Relaxed structures from a DFT study of one Mn atom on free-standing monolayer 1T-SnS2 with two S vacancies, one in each face and as close as they can be

They can include metastable forms and reference structures, such as a clean host or a free molecule. Learned potentials proposed many of the starting structures, and made any amorphous part.

A slab (MnS30Sn16, net moment 1 μB), relaxed in r2SCAN+rVV10:
47
Lattice="14.6204 0 0 -7.3102 12.6617 0 0 0 17" pbc="T T F"
S 0.908 2.708 6.84
S 4.583 8.769 6.79
S -4.514 12.098 6.84
S 2.574 12.249 6.79
S 2.742 5.776 6.919
S 0.872 8.947 6.856
S -0.939 12.152 6.919
S 8.261 2.648 7.045
S 11.873 2.603 6.995
S 4.588 2.651 6.987
S -0.949 5.774 6.955
S 6.421 5.834 7.045
S 10.044 5.801 7.002
S -2.786 8.956 6.955
S 8.188 8.984 6.995
Sn 4.423 10.997 7.906
Sn -0.845 1.727 8.33
Sn 2.71 7.89 8.325
Sn -6.239 11.07 8.329
Sn 0.876 11.067 8.325
Sn 2.775 1.605 8.39
Sn 0.935 4.771 8.394
Sn -0.923 7.91 8.372
Sn -2.713 11.09 8.394
Sn 10.088 1.541 8.541
Sn 6.418 1.587 8.461
Sn 8.219 4.748 8.503
Sn 4.581 4.769 8.461
Sn 11.865 4.762 8.464
Sn 10.055 7.898 8.464
Sn 6.376 7.97 8.541
Mn 6.245 12.049 9.479
S 2.803 10.062 9.639
S 0.908 6.883 9.839
S -0.898 10.01 9.839
S 4.62 0.488 9.904
S 8.207 0.473 9.887
S -0.867 3.684 9.885
S 6.381 3.687 9.946
S 10.077 3.705 9.947
S 2.73 3.76 9.904
S -2.727 6.869 9.911
S 4.511 6.875 9.887
S 8.245 6.878 9.947
S -4.555 10.073 9.885
S 11.716 0.508 10.21
S 6.296 9.896 10.21

A slab (MnS30Sn16, net moment 1 μB), relaxed in r2SCAN+rVV10:
47
Lattice="14.6204 0 0 -7.3102 12.6617 0 0 0 17" pbc="T T F"
S -4.515 12.021 6.013
S 4.57 8.887 6.238
S 8.194 8.87 6.237
S -0.894 12.195 6.218
S 2.704 12.263 6.234
S 4.633 2.796 6.285
S -2.692 8.916 6.271
S 0.912 8.965 6.335
S 8.276 2.696 6.384
S 6.39 5.836 6.409
S 10.112 5.774 6.407
S 2.628 5.77 6.525
S 12.016 2.622 6.617
S -0.757 5.674 6.613
Sn -6.266 11.024 7.451
Sn 4.45 11.032 7.482
Sn 2.609 1.691 7.57
Sn -2.747 11.133 7.615
Sn 6.381 1.65 7.741
Sn 0.882 11.143 7.714
Sn -4.539 7.898 7.77
Sn -0.933 7.974 7.845
Sn 2.751 7.963 7.815
Sn 10.139 1.674 7.86
Sn 4.567 4.778 7.884
Sn 8.234 4.77 7.866
Sn 6.413 7.931 7.852
Sn 11.9 4.68 7.953
Sn 0.946 5.008 8.372
Mn 6.386 12.038 8.88
S 4.448 0.59 9.048
S -4.601 10.112 9.081
S 2.793 10.145 9.134
S 8.218 0.553 9.2
S -0.963 10.15 9.19
S 6.39 3.697 9.311
S -2.764 6.947 9.3
S 4.564 6.921 9.3
S 8.26 6.89 9.291
S 10.02 3.727 9.411
S 2.77 3.789 9.447
S 0.945 7.19 9.486
S 6.412 9.871 9.495
S 11.818 0.491 9.644
S 0.745 0.58 9.678
S -0.938 4.098 9.74
Sn -1.046 1.832 10.987

A slab (MnS30Sn16, net moment 1 μB), relaxed in r2SCAN+rVV10:
47
Lattice="14.6204 0 0 -7.3102 12.6617 0 0 0 17" pbc="T T F"
S 4.745 2.753 6.71
S -4.44 12.171 6.664
S 8.174 8.983 6.816
S 2.683 5.758 6.929
S 10.105 5.757 6.929
S 6.416 5.86 6.895
S -2.731 8.926 6.851
S 0.882 8.955 6.923
S 4.555 9.005 6.934
S -0.861 12.135 6.875
S 0.824 2.463 7.016
S 8.314 2.635 6.959
S -0.913 5.695 6.991
S 2.69 12.183 7.006
S 11.979 2.426 7.145
Mn 13.755 0.872 7.593
Sn 2.953 1.649 7.94
Sn 8.081 11.131 8.14
Sn -2.752 11.085 8.235
Sn 6.452 1.595 8.328
Sn 4.587 4.798 8.325
Sn 10.034 7.937 8.311
Sn 8.233 4.77 8.364
Sn -0.924 7.893 8.39
Sn 2.734 7.927 8.364
Sn 6.364 7.958 8.383
Sn 0.906 11.073 8.416
Sn 0.888 4.688 8.48
Sn 11.901 4.669 8.478
Sn 4.614 11.178 8.497
Sn 10.071 1.56 8.554
S 4.453 0.576 9.664
S 2.769 3.543 9.722
S -4.685 10.188 9.652
S 6.37 3.7 9.795
S 4.551 6.837 9.831
S -2.789 6.917 9.828
S 8.227 6.9 9.797
S -0.986 10.041 9.805
S 2.747 10.021 9.848
S 8.115 0.529 9.905
S 10.02 3.73 9.913
S 0.927 6.873 9.853
S 6.427 9.972 9.907
S -0.924 3.918 10.143
S 11.571 0.481 10.325
Sn -0.64 1.345 10.336

A slab (MnS30Sn16, net moment 1 μB), relaxed in r2SCAN+rVV10:
47
Lattice="14.6204 0 0 -7.3102 12.6617 0 0 0 17" pbc="T T F"
Sn 13.407 0.488 6.555
S 4.684 2.744 7.064
S -4.417 12.115 7.061
S -2.721 8.926 7.249
S 4.611 8.929 7.234
S 0.916 8.957 7.229
S -0.855 12.145 7.218
S 2.707 12.243 7.228
S 8.312 2.666 7.296
S 2.658 5.758 7.273
S 10.133 5.823 7.341
S 6.453 5.874 7.264
S 11.967 2.524 7.388
S -0.899 5.738 7.373
S 8.207 9.165 7.433
S 0.61 2.163 7.651
Sn 2.935 1.552 8.317
Sn -2.725 11.084 8.626
Sn 6.462 1.596 8.663
Sn 4.588 4.786 8.651
Sn 8.245 4.773 8.736
Sn -0.889 7.966 8.747
Sn 2.79 7.972 8.674
Sn 0.97 11.099 8.683
Sn 10.088 1.534 8.843
Sn -4.576 7.976 8.775
Sn 6.391 7.961 8.785
Sn 4.741 11.202 8.752
Sn -2.708 4.844 8.933
Sn 0.906 4.843 8.918
Sn -6.436 11.183 9.107
Mn 13.501 1.819 9.342
S 4.492 0.588 10.047
S 2.731 3.518 10.02
S 6.365 3.678 10.138
S -0.888 10.089 10.146
S 2.818 10.092 10.104
S 8.176 0.536 10.21
S 10.073 3.698 10.24
S 4.534 6.803 10.169
S 8.238 6.859 10.218
S 0.979 6.984 10.234
S -2.729 6.974 10.267
S -4.433 10.044 10.257
S 11.831 0.556 10.425
S -0.881 3.911 10.445
S 6.298 9.878 10.401

A slab (MnS30Sn16, net moment 3 μB), relaxed in r2SCAN+rVV10:
47
Lattice="14.6204 0 0 -7.3102 12.6617 0 0 0 17" pbc="T T F"
Sn 13.347 0.828 6.583
S 11.741 2.874 6.604
S 8.152 2.734 6.695
S 6.562 5.982 6.717
S 2.843 6.017 6.787
S -4.386 12.215 6.763
S -0.828 12.197 6.77
S 4.345 2.76 6.913
S 10.194 5.895 6.887
S -2.648 8.983 6.867
S 0.948 9.02 6.911
S 8.233 9.031 6.899
S 2.863 12.085 6.868
S 4.637 9.14 6.984
S 0.61 2.376 7.24
S -0.661 5.76 7.168
Sn 10.063 1.67 8.037
Sn 4.717 4.987 7.996
Sn 6.449 1.653 8.23
Sn 8.306 4.832 8.238
Sn 2.756 1.432 8.325
Sn -4.526 8.025 8.337
Sn -2.678 11.132 8.26
Sn 0.918 11.156 8.295
Sn -2.639 4.814 8.431
Sn 2.729 7.93 8.373
Sn -0.871 7.966 8.434
Sn 6.478 7.999 8.401
Sn -6.466 11.226 8.355
Sn 4.49 10.934 8.689
Sn 1.03 4.781 8.94
S 12.296 0.627 9.211
Mn -0.339 1.901 9.53
S 6.365 3.804 9.611
S 4.787 0.593 9.725
S 8.379 0.648 9.662
S 10.052 3.652 9.67
S -4.57 10.171 9.74
S 4.596 6.795 9.757
S 8.275 6.869 9.789
S -0.915 10.152 9.786
S -2.77 6.996 9.852
S 2.624 10.067 9.948
S 0.96 7.164 10.014
S 6.315 9.909 10.032
S -1.148 3.966 10.246
S 1.623 1.094 10.417

A slab (MnS30Sn16, net moment 1 μB), relaxed in r2SCAN+rVV10:
47
Lattice="14.6204 0 0 -7.3102 12.6617 0 0 0 17" pbc="T T F"
S 1.007 2.807 6.582
S 4.717 2.769 6.897
S 11.757 2.772 6.882
S 8.278 2.649 7.049
S -0.925 5.874 7.01
S 6.519 5.973 7.018
S 10.013 5.957 7.037
S -4.561 12.123 6.962
S -0.82 12.122 7.032
Sn 13.737 1.113 7.082
S 0.972 8.943 7.125
S -2.759 9.014 7.073
S 2.721 5.704 7.179
S 2.836 12.123 7.162
S 4.577 8.898 7.254
S 8.135 9.252 7.355
Sn 2.843 1.624 7.977
Sn 4.78 4.873 8.323
Sn 11.827 4.823 8.423
Sn 6.505 1.56 8.49
Sn 10.176 1.596 8.516
Sn 0.763 4.611 8.467
Sn 8.278 4.771 8.502
Sn -0.91 7.932 8.546
Sn -2.719 11.129 8.49
Sn -4.587 8.033 8.592
Sn 0.959 11.084 8.56
Sn 2.724 7.862 8.664
Sn 6.419 7.967 8.742
Sn 4.567 10.991 8.882
Sn -6.465 11.229 9.07
S 4.577 0.617 9.807
Mn -0.483 1.662 9.839
S 1.875 2.705 9.928
S 6.342 3.698 9.915
S 8.311 0.563 9.996
S 10.062 3.706 9.956
S -1.088 3.945 10.013
S 0.907 6.753 10.001
S -2.778 6.912 9.965
S -0.895 10.047 9.984
S 12.066 0.63 10.074
S 4.548 6.677 10.063
S 8.262 6.824 10.053
S -4.438 10.084 10.129
S 2.664 9.971 10.157
S 6.325 9.81 10.418

A slab (MnS30Sn16, net moment 1 μB), relaxed in r2SCAN+rVV10:
47
Lattice="14.6204 0 0 -7.3102 12.6617 0 0 0 17" pbc="T T F"
Sn 13.749 0.727 6.41
S -4.409 12.173 6.959
S 6.607 5.976 7.062
S 8.256 9.015 7.135
S 0.745 2.494 7.161
S 8.306 2.688 7.228
S 4.468 2.801 7.171
S 2.858 6.024 7.18
S -2.622 8.982 7.209
S -0.81 12.218 7.182
S 10.262 5.811 7.284
S 0.95 9.05 7.323
S 12.044 2.549 7.437
S 4.621 9.228 7.387
S 2.881 12.142 7.399
S -0.686 5.748 7.571
Sn 4.76 5.019 8.34
Sn 2.691 1.485 8.404
Sn -6.548 11.343 8.521
Sn 6.429 1.679 8.624
Sn 8.327 4.831 8.633
Sn -4.533 8.05 8.628
Sn -2.725 11.155 8.578
Sn 6.498 8.074 8.681
Sn 10.138 1.609 8.798
Sn -0.856 7.977 8.819
Sn 2.759 7.959 8.761
Sn 0.906 11.161 8.762
Sn -2.626 4.876 8.947
Sn 4.463 11.062 9.151
Mn -0.831 1.852 9.338
Sn 1.036 4.729 9.281
S 4.569 0.682 9.994
S 6.325 3.84 9.995
S -4.662 10.233 9.96
S 4.667 6.877 10.1
S 8.28 6.939 10.1
S 8.215 0.635 10.183
S 1.162 0.769 10.212
S 10.042 3.761 10.197
S -2.779 7.072 10.247
S -0.975 10.174 10.17
S 11.94 0.548 10.324
S 6.47 10.088 10.276
S 0.976 7.098 10.371
S 2.627 10.02 10.37
S -1.073 3.867 10.59

A slab (MnS30Sn16, net moment 1 μB), relaxed in r2SCAN+rVV10:
47
Lattice="14.6204 0 0 -7.3102 12.6617 0 0 0 17" pbc="T T F"
Sn 13.325 1.076 6.689
S 11.577 2.923 6.817
S 8.091 2.71 7.155
S -0.851 5.824 7.241
S 10.056 5.895 7.24
S -2.695 8.985 7.235
S 0.97 9.002 7.242
S 2.859 12.084 7.215
S -4.317 12.187 7.175
S -0.828 12.184 7.237
S 0.691 2.557 7.26
S 2.741 5.806 7.256
S 6.378 5.858 7.281
S 8.208 9.041 7.266
S 4.6 9.068 7.278
S 4.441 2.611 7.439
Sn 10.036 1.661 8.395
Sn -2.682 4.771 8.649
Sn -6.339 11.275 8.615
Sn 6.422 1.621 8.747
Sn 8.238 4.807 8.677
Sn -0.9 7.948 8.707
Sn 2.742 7.904 8.707
Sn -4.556 7.989 8.71
Sn -2.69 11.109 8.677
Sn 0.919 11.117 8.688
Sn 0.921 4.788 8.776
Sn 4.566 4.769 8.784
Sn 6.442 7.966 8.771
Sn 4.508 10.943 8.933
Sn 2.798 1.448 9.038
S 12.463 0.654 9.364
Mn 0.022 1.66 9.446
S 10.137 3.623 10.022
S 8.426 0.598 10.077
S -2.737 6.877 10.149
S -4.588 10.138 10.132
S 6.477 3.734 10.199
S -0.888 3.769 10.218
S 0.925 6.934 10.186
S 4.584 6.909 10.179
S 8.276 6.874 10.193
S -0.901 10.06 10.16
S 4.808 0.472 10.311
S 2.734 3.904 10.295
S 6.318 9.983 10.293
S 2.66 10.057 10.263

A slab (MnS30Sn16, net moment 1 μB), relaxed in r2SCAN+rVV10:
47
Lattice="14.6204 0 0 -7.3102 12.6617 0 0 0 17" pbc="T T F"
S -4.304 12.13 6.544
S 0.861 2.688 6.743
S -1.12 5.847 6.832
S 2.947 5.969 6.819
S 8.17 8.739 6.83
S 4.718 2.732 6.922
S -2.744 8.942 6.87
S 0.951 9.036 6.996
S -0.759 12.161 6.959
S 8.328 2.609 7.14
S 10.095 5.681 7.091
S 6.395 5.788 7.117
S 4.561 9.137 7.182
S 2.923 12.097 7.342
S 12.006 2.387 7.41
Sn 0.94 5.021 7.802
Sn 8.116 11.117 7.829
Sn 2.891 1.467 7.98
Sn -2.742 11.087 8.259
Sn 10.029 7.926 8.381
Sn -0.947 7.952 8.381
Sn 6.424 1.585 8.491
Sn 2.728 7.913 8.474
Sn 6.391 7.947 8.537
Sn -2.694 4.696 8.627
Sn 4.576 4.732 8.577
Sn 8.239 4.759 8.585
Sn 0.862 11.072 8.551
Sn 10.011 1.577 8.762
Mn 1.094 2.906 9.136
Sn 4.356 10.915 9.065
Sn 13.555 1.369 9.168
S -4.752 10.212 9.567
S 0.852 6.783 9.727
S 4.535 0.479 9.759
S -2.754 6.932 9.894
S -1.044 10.018 9.87
S 6.435 3.671 10.007
S 4.548 6.892 9.966
S 8.261 6.934 9.964
S 6.42 10.063 10.012
S 8.12 0.496 10.072
S 10.061 3.735 10.122
S 2.884 3.817 10.132
S -0.888 3.741 10.184
S 2.482 9.851 10.194
S 11.628 0.403 10.456

A slab (MnS30Sn16, net moment 1 μB), relaxed in r2SCAN+rVV10:
47
Lattice="14.6204 0 0 -7.3102 12.6617 0 0 0 17" pbc="T T F"
S 0.916 2.996 6.521
S -4.417 11.909 6.866
S 4.797 2.796 7.071
S 11.715 2.739 7.185
S 2.742 5.935 7.244
S 9.884 5.957 7.195
S -0.96 5.753 7.303
S 6.4 5.965 7.307
S -2.779 8.962 7.314
S 8.201 2.659 7.366
S 0.877 9.006 7.385
S -0.921 12.184 7.361
S 4.51 9.18 7.511
S 8.113 9.239 7.488
S 2.723 12.079 7.471
Sn 2.672 1.579 7.63
Sn 13.792 1.37 7.861
Sn 11.668 4.86 8.499
Sn 0.959 4.616 8.583
Sn 4.598 4.843 8.665
Sn -2.83 11.145 8.708
Sn 6.316 1.629 8.82
Sn 10.034 1.576 8.829
Sn 8.17 4.798 8.756
Sn -0.967 7.922 8.809
Sn 9.981 8.017 8.783
Sn 2.653 7.895 8.855
Sn 6.357 8.052 8.897
Sn 0.802 11.108 8.881
Sn -6.371 11.314 9.084
Sn 4.308 11.017 9.252
S -0.186 2.765 9.906
S 4.412 0.549 10.243
S 11.878 0.562 10.22
Mn 2.204 1.741 10.237
S 6.37 3.767 10.216
S 10.123 3.77 10.176
S 2.844 4.008 10.215
S 0.798 6.715 10.186
S -2.812 6.775 10.173
S 8.131 0.593 10.306
S 4.553 6.895 10.252
S 8.219 6.886 10.256
S -4.504 10.024 10.312
S -1.05 10.056 10.254
S 2.485 9.924 10.479
S 6.285 10.072 10.466

A slab (MnS30Sn16, net moment 3 μB), relaxed in r2SCAN+rVV10:
47
Lattice="14.6204 0 0 -7.3102 12.6617 0 0 0 17" pbc="T T F"
S -4.429 12.199 6.524
S 4.799 2.784 6.573
S 4.626 8.825 6.676
S -2.722 8.922 6.741
S 0.934 8.976 6.748
S -0.877 12.169 6.701
S 2.743 5.772 6.751
S 8.208 8.92 6.832
S 2.618 12.323 6.758
S 0.875 2.578 6.875
S 8.386 2.671 6.917
S -0.927 5.731 6.881
S 10.149 5.757 6.915
S 6.477 5.865 6.855
S 12.09 2.426 7.314
Sn 4.667 11.154 7.622
Sn 2.954 1.696 7.762
Sn -2.752 11.106 8.086
Sn 6.451 1.622 8.2
Sn 4.623 4.791 8.222
Sn -0.895 7.913 8.243
Sn 2.759 7.874 8.158
Sn 0.884 11.114 8.176
Sn 8.163 11.15 8.162
Sn 0.945 4.701 8.285
Sn -4.542 7.94 8.288
Sn 8.27 4.781 8.355
Sn 6.43 7.937 8.377
Sn -2.695 4.744 8.485
Sn 10.069 1.596 8.571
Sn -0.852 1.537 9.131
S 4.452 0.603 9.507
S 2.823 3.598 9.597
S -4.531 10.143 9.615
S -0.912 10.073 9.631
S 2.817 10.062 9.553
S 6.382 3.686 9.721
S 0.98 6.912 9.683
S 4.542 6.859 9.711
S 8.107 0.498 9.767
S 8.273 6.877 9.799
S -2.716 6.959 9.787
S 10.025 3.773 9.923
S -0.81 3.964 10.026
S 6.56 9.837 10.062
Mn 4.715 11.154 10.431
S 11.558 0.748 10.476

A slab (MnS30Sn16, net moment 1 μB), relaxed in r2SCAN+rVV10:
47
Lattice="14.6204 0 0 -7.3102 12.6617 0 0 0 17" pbc="T T F"
S 1.025 2.66 6.798
S -4.5 12.229 6.798
S 0.885 8.959 6.949
S 4.652 2.693 7.048
S -0.965 5.768 7.006
S 2.744 5.764 7.011
S 10.042 5.805 7.047
S 4.591 8.792 6.962
S -2.804 8.953 7.006
S -0.953 12.168 7.011
S 2.593 12.253 6.962
S 8.253 2.664 7.083
S 6.427 5.826 7.083
S 11.922 2.562 7.154
S 8.174 9.055 7.154
Mn 0.918 0.538 7.574
Sn 4.656 11.136 8.267
Sn 0.902 4.717 8.416
Sn -0.918 7.918 8.434
Sn 2.733 7.924 8.42
Sn -2.781 11.096 8.416
Sn 0.912 11.077 8.42
Sn 6.45 1.592 8.526
Sn 2.964 1.718 8.547
Sn 4.598 4.801 8.526
Sn 11.851 4.758 8.517
Sn 10.04 7.895 8.517
Sn 10.016 1.558 8.582
Sn 8.221 4.753 8.56
Sn 6.351 7.906 8.582
Sn 13.494 1.579 8.855
Sn 8.108 10.908 8.856
S 2.815 10.073 9.789
S 0.907 6.859 9.878
S -0.923 10.029 9.878
S 4.585 0.505 9.989
S 8.177 0.495 9.996
S 2.723 3.729 9.989
S 6.372 3.686 10.014
S 10.051 3.712 10.005
S -0.881 3.759 10.022
S 4.511 6.844 9.996
S -2.73 6.872 9.954
S 8.234 6.859 10.006
S -4.501 10.03 10.022
S 11.711 0.589 10.202
S 6.359 9.859 10.202

A slab (MnS30Sn16, net moment 1 μB), relaxed in r2SCAN+rVV10:
47
Lattice="14.6204 0 0 -7.3102 12.6617 0 0 0 17" pbc="T T F"
S 0.939 2.814 6.798
S -4.412 12.082 6.798
S 11.8 2.642 6.979
S -0.935 5.813 6.996
S 2.787 5.827 7.006
S 10.029 5.799 7.046
S 4.575 8.942 7.011
S 8.18 8.911 6.978
S -2.751 8.959 6.996
S 0.926 8.985 6.987
S -0.878 12.176 7.005
S 2.713 12.167 7.011
S 8.221 2.643 7.122
S 6.392 5.812 7.122
S 4.483 2.597 7.212
Sn -0.809 1.765 8.145
Sn -6.196 11.092 8.143
Sn 0.949 4.765 8.42
Sn -0.922 7.918 8.442
Sn -2.717 11.113 8.419
Sn -2.741 4.777 8.484
Sn -4.553 7.913 8.483
Sn 2.701 7.871 8.475
Sn 4.334 10.953 8.453
Sn 0.849 11.079 8.475
Sn 6.386 1.594 8.581
Sn 10.08 1.576 8.584
Sn 4.566 4.747 8.581
Sn 8.216 4.753 8.567
Sn 6.397 7.955 8.584
Sn 2.641 1.534 8.735
Mn 6.38 12.134 9.424
S -0.875 3.616 9.847
S -4.625 10.11 9.845
S 0.871 6.846 9.918
S -0.954 10.007 9.918
S 4.706 0.419 10.039
S 8.252 0.504 9.989
S 10.103 3.718 9.995
S 2.708 3.879 10.04
S -2.744 6.867 9.954
S 4.555 6.908 9.99
S 8.264 6.904 9.994
S 2.647 9.979 9.952
S 6.413 3.712 10.052
S 11.799 0.441 10.202
S 6.276 10.012 10.201

A slab (MnS30Sn16, net moment 3 μB), relaxed in r2SCAN+rVV10:
47
Lattice="14.6204 0 0 -7.3102 12.6617 0 0 0 17" pbc="T T F"
Sn 4.999 12.485 6.47
S 2.507 12.361 7.108
S 4.756 2.78 7.171
S -4.416 12.19 7.21
S 12.01 2.329 7.317
S 2.713 5.739 7.325
S 4.605 8.88 7.322
S -2.714 8.974 7.341
S 0.927 8.959 7.283
S -0.849 12.174 7.289
S 8.327 2.744 7.355
S -0.929 5.751 7.412
S 6.482 5.899 7.359
S 10.156 5.861 7.432
S 8.208 9.174 7.476
S 0.794 2.388 7.618
Sn 2.985 1.672 8.457
Sn 6.506 1.639 8.743
Sn 2.789 7.916 8.724
Sn -2.7 11.131 8.727
Sn 0.953 11.083 8.741
Sn 10.126 1.597 8.84
Sn 4.627 4.811 8.776
Sn 8.27 4.816 8.824
Sn -0.863 7.954 8.801
Sn 0.937 4.702 8.867
Sn -4.564 8.026 8.852
Sn 6.4 7.973 8.861
Sn -2.682 4.924 9.042
Sn -6.397 11.26 9.024
Mn 13.582 1.772 9.137
Sn 4.782 11.142 9.102
S 4.563 0.621 10.148
S 8.249 0.555 10.231
S 2.823 3.6 10.189
S 6.429 3.71 10.245
S 0.984 6.919 10.238
S -0.865 10.09 10.22
S 2.772 10.086 10.186
S 10.119 3.716 10.289
S 4.561 6.836 10.269
S 8.268 6.907 10.304
S -4.47 10.131 10.306
S -0.884 3.836 10.414
S -2.71 7.029 10.366
S 11.882 0.633 10.452
S 6.361 9.873 10.53

A slab (MnS30Sn16, net moment 1 μB), relaxed in r2SCAN+rVV10:
47
Lattice="14.6204 0 0 -7.3102 12.6617 0 0 0 17" pbc="T T F"
Sn 13.762 1.215 6.663
S 1.091 2.872 6.683
S 11.679 2.751 6.862
S 8.194 2.628 7.147
S -0.94 5.843 7.091
S 2.783 5.891 7.098
S -4.551 12.077 7.093
S 4.559 2.628 7.151
S 6.406 5.871 7.196
S 10.015 5.867 7.172
S -2.788 8.981 7.203
S 0.911 8.988 7.206
S -0.897 12.133 7.167
S 4.575 9.088 7.337
S 8.129 9.146 7.35
S 2.846 12.03 7.279
Sn 2.627 1.588 8.5
Sn 10.104 1.569 8.522
Sn -2.694 4.684 8.525
Sn 0.912 4.714 8.452
Sn 6.379 1.59 8.635
Sn 4.568 4.748 8.586
Sn 8.236 4.743 8.609
Sn -0.947 7.911 8.638
Sn -2.774 11.123 8.616
Sn 2.693 7.866 8.673
Sn 10.03 7.936 8.689
Sn 0.851 11.083 8.674
Sn 6.386 7.922 8.767
Sn -6.381 11.224 8.861
Sn 4.397 10.925 9.062
Mn -0.338 1.183 9.404
S -0.794 3.502 9.862
S 12.062 0.512 9.987
S 10.133 3.633 10.01
S 2.713 3.756 9.996
S 0.862 6.775 10.045
S 8.281 0.55 10.071
S 4.537 0.552 10.065
S 6.413 3.708 10.077
S -2.739 6.785 10.072
S 4.532 6.809 10.127
S 8.247 6.823 10.15
S -0.982 10.031 10.105
S -4.566 10.069 10.184
S 2.543 9.925 10.289
S 6.291 9.928 10.337

A slab (MnS30Sn16, net moment 3 μB), relaxed in r2SCAN+rVV10:
47
Lattice="14.6204 0 0 -7.3102 12.6617 0 0 0 17" pbc="T T F"
Sn 13.883 0.806 6.344
S 0.983 2.545 6.712
S -4.33 12.13 6.834
S 6.658 5.973 7.023
S 4.593 2.802 7.062
S 2.882 5.993 7.14
S 8.296 8.989 7.067
S -0.742 12.204 7.142
S 8.393 2.678 7.241
S -2.585 8.96 7.174
S 10.302 5.787 7.295
S 0.98 9.039 7.297
S 4.631 9.228 7.362
S 2.933 12.159 7.44
S 12.192 2.486 7.63
S -0.705 5.724 7.551
Sn 2.705 1.515 8.171
Sn 4.804 5.012 8.28
Sn -6.495 11.352 8.369
Sn -2.693 11.16 8.512
Sn 6.452 1.671 8.575
Sn 8.355 4.834 8.63
Sn -4.505 8.056 8.594
Sn 6.523 8.084 8.625
Sn 2.787 7.932 8.721
Sn -0.826 7.963 8.792
Sn 0.932 11.147 8.754
Sn 10.146 1.605 8.88
Sn -2.611 4.889 9.003
Sn 1.033 4.667 9.2
Sn 4.466 11.051 9.175
Mn -0.98 1.802 9.562
S 4.532 0.7 9.876
S -4.65 10.266 9.881
S 1.149 0.86 10.008
S 6.336 3.834 9.956
S 4.707 6.874 10.05
S 8.299 6.964 10.069
S -0.961 10.167 10.134
S 8.184 0.623 10.187
S 10.044 3.779 10.239
S -2.762 7.107 10.244
S 6.53 10.129 10.192
S 1.011 7.037 10.316
S 2.634 9.973 10.36
S 11.83 0.487 10.491
S -1.053 3.915 10.656

A slab (MnS30Sn16, net moment 3 μB), relaxed in r2SCAN+rVV10:
47
Lattice="14.6204 0 0 -7.3102 12.6617 0 0 0 17" pbc="T T F"
Sn 13.333 1.055 6.688
S 11.585 2.9 6.816
S 8.101 2.684 7.156
S -0.84 5.8 7.241
S 10.066 5.871 7.239
S -2.684 8.96 7.235
S 0.98 8.977 7.244
S 2.869 12.059 7.217
S -4.308 12.163 7.176
S -0.818 12.16 7.239
S 0.702 2.532 7.259
S 2.752 5.781 7.258
S 6.388 5.834 7.282
S 4.61 9.045 7.281
S 8.218 9.018 7.266
S 4.453 2.587 7.442
Sn 10.046 1.637 8.397
Sn -2.671 4.746 8.648
Sn -6.328 11.25 8.617
Sn 8.248 4.783 8.677
Sn -0.889 7.923 8.708
Sn 2.752 7.879 8.709
Sn -4.545 7.965 8.71
Sn -2.68 11.084 8.677
Sn 0.929 11.093 8.69
Sn 6.433 1.596 8.751
Sn 4.577 4.745 8.787
Sn 0.931 4.763 8.776
Sn 6.453 7.942 8.771
Sn 4.516 10.92 8.935
Sn 2.809 1.424 9.04
S 12.471 0.63 9.369
Mn 0.034 1.63 9.441
S 10.147 3.599 10.022
S 8.437 0.574 10.079
S -2.727 6.852 10.149
S -4.577 10.112 10.132
S -0.877 3.741 10.216
S 6.488 3.71 10.202
S 0.935 6.908 10.187
S 4.595 6.885 10.181
S 8.287 6.85 10.193
S -0.891 10.035 10.161
S 4.818 0.447 10.312
S 2.744 3.878 10.297
S 2.669 10.032 10.265
S 6.329 9.959 10.294

A slab (MnS30Sn16, net moment 3 μB), relaxed in r2SCAN+rVV10:
47
Lattice="14.6204 0 0 -7.3102 12.6617 0 0 0 17" pbc="T T F"
Sn 13.415 0.499 6.557
S 4.689 2.755 7.066
S -4.411 12.127 7.064
S -2.715 8.939 7.249
S 4.617 8.942 7.233
S 0.923 8.97 7.229
S -0.85 12.158 7.219
S 2.713 12.253 7.228
S 8.317 2.678 7.294
S 2.663 5.769 7.272
S 10.138 5.836 7.338
S 6.459 5.886 7.262
S 11.971 2.537 7.384
S -0.892 5.751 7.371
S 8.213 9.178 7.431
S 0.617 2.179 7.65
Sn 2.94 1.563 8.322
Sn 4.595 4.798 8.65
Sn -2.719 11.097 8.629
Sn 6.468 1.608 8.664
Sn 8.251 4.786 8.734
Sn -0.883 7.979 8.746
Sn 2.796 7.983 8.674
Sn 0.975 11.111 8.683
Sn 10.093 1.547 8.84
Sn -4.57 7.989 8.775
Sn 6.397 7.973 8.783
Sn 4.746 11.214 8.752
Sn -2.704 4.858 8.929
Sn 0.912 4.855 8.917
Sn -6.43 11.196 9.106
Mn 13.506 1.836 9.336
S 2.737 3.533 10.022
S 4.501 0.6 10.05
S 6.372 3.691 10.138
S -0.881 10.1 10.146
S 2.824 10.103 10.104
S 8.183 0.549 10.209
S 10.079 3.711 10.237
S 4.541 6.815 10.168
S 8.244 6.87 10.216
S 0.985 6.996 10.233
S -2.723 6.986 10.266
S -4.427 10.056 10.258
S 11.839 0.57 10.422
S -0.876 3.925 10.443
S 6.305 9.891 10.399

A slab (MnS30Sn16, net moment 3 μB), relaxed in r2SCAN+rVV10:
47
Lattice="14.6204 0 0 -7.3102 12.6617 0 0 0 17" pbc="T T F"
S 1.108 2.406 6.353
S -4.35 12.088 6.555
S 4.877 2.732 6.771
S 2.857 5.883 6.88
S 8.146 8.781 6.893
S -2.73 8.865 6.945
S -1.192 5.805 6.97
S -0.723 12.097 6.972
S 6.416 5.814 7.081
S 0.923 8.925 7.132
S 8.418 2.564 7.163
S 10.086 5.685 7.166
S 4.504 9.036 7.256
S 2.934 12.083 7.381
S 12.121 2.475 7.568
Sn 0.862 4.5 7.604
Sn 2.948 1.597 7.757
Sn 8.101 11.124 7.957
Sn -2.759 11.051 8.253
Sn 6.471 1.539 8.441
Sn 4.588 4.719 8.438
Sn 9.993 7.925 8.435
Sn -0.963 7.874 8.519
Sn 8.222 4.726 8.597
Sn 2.687 7.805 8.589
Sn 6.372 7.911 8.571
Sn 0.875 11.032 8.623
Sn 10.091 1.547 8.831
Sn 11.857 4.721 8.785
Sn 4.386 10.906 9.094
Sn -0.81 1.602 9.361
S 4.417 0.527 9.62
S -4.748 10.187 9.635
S 2.865 3.355 9.77
S 6.353 3.628 9.943
S -1.064 10.029 9.922
S 4.514 6.73 9.997
S 8.216 6.898 10.003
S -2.822 6.96 10.011
S 8.117 0.481 10.095
S 0.845 6.939 10.1
S 6.393 9.954 10.091
S 9.961 3.705 10.198
S 2.519 9.851 10.248
Mn 0.937 4.601 10.26
S 11.757 0.401 10.439
S -1.223 3.804 10.647
